Relaxed structures: P63/mmc Ti3Al(0001) on R-3m PdCoO2(0001)

1 cell of Ti3Al(0001) on 4 of PdCoO2(0001), with [1-210] along [1-210]; the film is strained by −1.8% and −1.8% in the plane and +1.0% along its normal. The learned potential PET-MAD placed the film on the substrate, for up to three pairs of terminations. DFT then relaxed up to 6 Å on each side of the interface, with the rest of the substrate held and the rest of the film rigid, and the same atoms of each slab alone.

The strained slab of P63/mmc Ti3Al(0001) alone (5 Al and 15 Ti atoms), relaxed in r2SCAN+rVV10:
20
Lattice="5.634 0 0 -2.817 4.8792 0 0 0 23.04" pbc="T T F"
Al 0.004 3.256 6.809
Ti 1.376 0.795 6.926
Ti 4.27 0.794 6.913
Ti 2.822 3.297 6.926
Al 0.003 0.003 9.205
Ti -1.381 2.459 9.161
Ti 1.387 2.456 9.162
Ti 0.003 4.854 9.161
Ti 1.39 0.798 11.52
Ti 4.258 0.804 11.521
Al 0.006 3.255 11.52
Ti 2.819 3.282 11.52
Al 0.006 0.005 13.824
Ti -1.385 2.457 13.877
Ti 1.394 2.457 13.877
Ti 0.007 4.861 13.878
Ti 1.339 0.768 16.133
Ti 4.311 0.766 16.13
Ti 2.824 3.337 16.127
Al 0.006 3.25 16.234

The interface (5 Al, 8 Co, 16 O, 8 Pd and 15 Ti atoms), relaxed in r2SCAN+rVV10:
52
Lattice="5.634 0 0 -2.817 4.8792 0 0 0 34.56" pbc="T T F"
Pd 0.01 0.014 6.871
Pd 2.827 0.014 6.871
Pd -1.399 2.454 6.871
Pd 1.418 2.454 6.871
O 2.815 0.003 8.936
O 5.632 0.003 8.936
O 1.406 2.442 8.936
O 4.223 2.442 8.936
Co 1.405 0.815 9.874
Co 4.223 0.815 9.874
Co -0.003 3.255 9.874
Co 2.814 3.255 9.874
O -0.002 1.629 10.829
O 2.815 1.629 10.829
O -1.411 4.068 10.829
O 1.406 4.068 10.829
Pd -0.002 1.626 12.83
Pd 2.814 1.626 12.83
Pd -1.411 4.066 12.83
Pd 1.406 4.066 12.829
O -0.003 1.626 14.847
O 2.815 1.626 14.847
O -1.411 4.065 14.847
O 1.406 4.066 14.852
Co 2.814 0 15.77
Co 5.631 0 15.77
Co 1.405 2.44 15.77
Co 4.223 2.439 15.771
O 1.406 0.813 16.989
O 4.222 0.84 17.027
O -0.027 3.239 17.026
O 2.84 3.237 17.028
Ti 0.013 0.009 18.443
Ti 2.798 0.008 18.442
Ti 1.404 2.42 18.444
Al 4.22 2.44 18.382
Al 1.402 0.814 20.733
Ti 4.218 0.842 20.677
Ti -0.03 3.24 20.678
Ti 2.832 3.242 20.681
Ti 0.015 0.018 23.044
Ti 2.783 0.013 23.044
Ti 1.406 2.411 23.045
Al 4.219 2.44 23.044
Al 1.404 0.815 25.347
Ti 4.221 0.839 25.401
Ti -0.024 3.242 25.401
Ti 2.832 3.246 25.4
Ti 0.065 0.041 27.651
Ti 2.732 0.042 27.657
Ti 1.399 2.347 27.654
Al 4.215 2.437 27.757
